Relaxed structures: Fddd RuAl2(001) on R-3c Al2O3(0001)

1 cell of RuAl2(001) on 1 of Al2O3(0001), with [100] along [1-210]; the film is strained by +3.3% and +1.1% in the plane and −0.7% along its normal. The learned potential PET-MAD placed the film on the substrate, for up to three pairs of terminations. DFT then relaxed up to 6 Å on each side of the interface, with the rest of the substrate held and the rest of the film rigid, and the same atoms of each slab alone.

The strained slab of Fddd RuAl2(001) alone (22 Al and 11 Ru atoms), relaxed in r2SCAN+rVV10:
33
Lattice="4.7491 0 0 -2.3745 4.1128 0 0 0 35.84" pbc="T T F"
Al 3.717 1.293 6.993
Al -1.008 4.097 6.993
Ru 1.355 2.695 7.118
Ru 2.542 0.639 9.233
Al 0.159 2.045 9.21
Al 2.55 3.345 9.211
Al 1.357 1.284 11.392
Ru -1.019 2.696 11.393
Al 1.355 4.111 11.391
Ru 0.167 0.641 13.564
Al 2.54 2.055 13.565
Al 0.169 3.342 13.564
Al 1.353 0.001 15.741
Al 3.73 1.287 15.742
Ru 1.355 2.7 15.742
Ru 2.542 0.641 17.92
Al 0.166 2.055 17.92
Al 2.544 3.342 17.919
Al 3.728 0.001 20.097
Al 1.356 1.287 20.098
Ru -1.02 2.7 20.098
Ru 0.167 0.641 22.275
Al 2.54 2.055 22.276
Al 0.169 3.342 22.275
Al 1.352 0.003 24.448
Al 3.733 1.289 24.448
Ru 1.356 2.701 24.425
Ru 2.544 0.646 26.562
Al 0.178 2.051 26.637
Al 2.535 3.347 26.636
Ru -1.017 2.708 28.684
Al 1.396 1.31 28.867
Al 1.322 4.098 28.865
